Relaxed structures from a DFT study of AlH(N(CH3)2)2 adsorbed on Al-terminated RuAl(100)

They can include metastable forms and reference structures, such as a clean host or a free molecule. Learned potentials proposed many of the starting structures, and made any amorphous part.

A slab (Al49C4H13N2Ru36), relaxed in rev-vdW-DF2 with the first 48 atoms held:
104
Lattice="10.7907 0 0 -4.1503 9.9606 0 0 0 25" pbc="T T F"
Al 0 0 6
Al 4.15 0.83 6
Al 8.3 1.66 6
Al 1.66 2.49 6
Al 5.81 3.32 6
Al -0.83 4.15 6
Al 3.32 4.98 6
Al 7.471 5.81 6
Al 0.83 6.64 6
Al 4.98 7.471 6
Al -1.66 8.3 6
Al 2.49 9.131 6
Ru 2.075 0.415 7.496
Ru 6.225 1.245 7.496
Ru -0.415 2.075 7.496
Ru 3.735 2.905 7.496
Ru 7.886 3.735 7.496
Ru 1.245 4.565 7.496
Ru 5.395 5.395 7.496
Ru -1.245 6.225 7.496
Ru 2.905 7.056 7.496
Ru 7.055 7.886 7.496
Ru 0.415 8.716 7.496
Ru 4.565 9.546 7.496
Al 0 0 8.993
Al 4.15 0.83 8.993
Al 8.3 1.66 8.993
Al 1.66 2.49 8.993
Al 5.81 3.32 8.993
Al -0.83 4.15 8.993
Al 3.32 4.98 8.993
Al 7.471 5.81 8.993
Al 0.83 6.64 8.993
Al 4.98 7.471 8.993
Al -1.66 8.3 8.993
Al 2.49 9.131 8.993
Ru 2.075 0.415 10.489
Ru 6.225 1.245 10.489
Ru -0.415 2.075 10.489
Ru 3.735 2.905 10.489
Ru 7.886 3.735 10.489
Ru 1.245 4.565 10.489
Ru 5.395 5.395 10.489
Ru -1.245 6.225 10.489
Ru 2.905 7.056 10.489
Ru 7.055 7.886 10.489
Ru 0.415 8.716 10.489
Ru 4.565 9.546 10.489
Al 8.318 1.664 11.947
Al 0.033 0.006 11.983
Al 4.12 0.824 12.006
Al 1.673 2.461 12.01
Al 5.793 3.319 11.959
Al -0.823 4.156 11.961
Al 3.315 4.966 11.963
Al 7.478 5.813 11.957
Al 0.824 6.645 11.967
Al 4.988 7.47 11.953
Al -1.663 8.334 12.01
Al 2.466 9.122 11.955
Ru 6.256 1.251 13.477
Ru -0.4 2.086 13.513
Ru 7.884 3.733 13.498
Ru 1.246 4.566 13.53
Ru 5.397 5.398 13.49
Ru -1.249 6.229 13.526
Ru 2.912 7.054 13.503
Ru 7.069 7.881 13.516
Ru 0.388 8.718 13.55
Ru 4.546 9.538 13.48
Ru 3.716 2.892 13.552
Ru 2.095 0.42 13.867
Al 8.315 1.663 14.76
Al 5.805 3.327 14.763
Al -0.847 4.158 14.772
Al 3.336 4.983 14.77
Al 7.457 5.795 14.774
Al 0.842 6.644 14.769
Al 4.989 7.467 14.767
Al 2.478 9.122 14.763
Al 6.538 9.94 14.761
Al 4.357 0.871 14.885
Al 1.6 2.621 14.986
Al -1.671 8.158 14.985
Al 2.373 0.474 16.367
H 4.049 0.808 16.657
N 1.672 2.149 17.044
N -1.781 8.62 17.044
H -0.331 1.442 17.187
H 6.889 8.506 17.19
H 3.568 3.053 17.344
H 0.317 8.513 17.341
C 0.368 2.099 17.729
C -3.004 8.166 17.73
C 2.579 3.018 17.82
H -0.092 3.104 17.773
H 7.746 7.06 17.771
C -0.61 8.165 17.817
H 2.174 4.047 17.861
H -0.589 7.059 17.857
H 0.479 1.725 18.764
H -3.043 8.551 18.766
H 2.696 2.651 18.856
H -0.641 8.546 18.855

A slab (Al49C4H13N2Ru36), relaxed in rev-vdW-DF2 with the first 48 atoms held:
104
Lattice="10.7907 0 0 -4.1503 9.9606 0 0 0 25" pbc="T T F"
Al 0 0 6
Al 4.15 0.83 6
Al 8.3 1.66 6
Al 1.66 2.49 6
Al 5.81 3.32 6
Al -0.83 4.15 6
Al 3.32 4.98 6
Al 7.471 5.81 6
Al 0.83 6.64 6
Al 4.98 7.471 6
Al -1.66 8.3 6
Al 2.49 9.131 6
Ru 2.075 0.415 7.496
Ru 6.225 1.245 7.496
Ru -0.415 2.075 7.496
Ru 3.735 2.905 7.496
Ru 7.886 3.735 7.496
Ru 1.245 4.565 7.496
Ru 5.395 5.395 7.496
Ru -1.245 6.225 7.496
Ru 2.905 7.056 7.496
Ru 7.055 7.886 7.496
Ru 0.415 8.716 7.496
Ru 4.565 9.546 7.496
Al 0 0 8.993
Al 4.15 0.83 8.993
Al 8.3 1.66 8.993
Al 1.66 2.49 8.993
Al 5.81 3.32 8.993
Al -0.83 4.15 8.993
Al 3.32 4.98 8.993
Al 7.471 5.81 8.993
Al 0.83 6.64 8.993
Al 4.98 7.471 8.993
Al -1.66 8.3 8.993
Al 2.49 9.131 8.993
Ru 2.075 0.415 10.489
Ru 6.225 1.245 10.489
Ru -0.415 2.075 10.489
Ru 3.735 2.905 10.489
Ru 7.886 3.735 10.489
Ru 1.245 4.565 10.489
Ru 5.395 5.395 10.489
Ru -1.245 6.225 10.489
Ru 2.905 7.056 10.489
Ru 7.055 7.886 10.489
Ru 0.415 8.716 10.489
Ru 4.565 9.546 10.489
Al 4.152 0.825 11.951
Al 8.311 1.624 11.991
Al 1.655 2.482 11.952
Al 5.816 3.32 11.951
Al -0.833 4.142 11.952
Al 3.326 4.988 11.952
Al 7.462 5.837 11.966
Al 0.837 6.646 11.952
Al 4.984 7.505 12.022
Al -1.688 8.298 11.966
Al 2.527 9.135 11.991
Al 6.61 9.944 12.022
Ru 2.087 0.418 13.514
Ru 6.231 1.241 13.504
Ru -0.413 2.058 13.515
Ru 3.744 2.899 13.485
Ru 7.885 3.748 13.493
Ru 1.243 4.566 13.479
Ru 5.396 5.383 13.514
Ru -1.238 6.22 13.506
Ru 2.921 7.06 13.515
Ru 0.403 8.711 13.493
Ru 7.017 7.911 13.596
Ru 4.596 9.525 14.011
Al 4.153 0.837 14.775
Al 8.27 1.774 14.813
Al 1.675 2.514 14.751
Al 5.805 3.315 14.775
Al -0.817 4.14 14.761
Al 3.303 4.957 14.75
Al 7.481 5.82 14.759
Al 0.844 6.632 14.76
Al -1.664 8.287 14.758
Al 2.373 9.115 14.812
Al 0.182 0.096 15.011
Al 4.96 7.266 15.011
Al 4.794 9.393 16.652
N -0.036 0.166 17.018
N 4.805 7.44 17.017
H 9.792 2.067 17.16
H 2.68 7.61 17.156
H 6.831 6.855 17.29
H -2.878 8.473 17.286
H 0.741 2.086 17.54
H 3.322 5.993 17.535
C -0.192 1.494 17.64
C 3.516 7.08 17.637
H 7.953 0.099 17.746
H 1.935 0.082 17.796
H 5.627 5.648 17.797
C 5.851 6.731 17.771
C -3.134 9.425 17.77
H -0.434 1.395 18.713
H 3.514 7.341 18.71
H 5.921 7.092 18.814
H -3.442 9.221 18.812
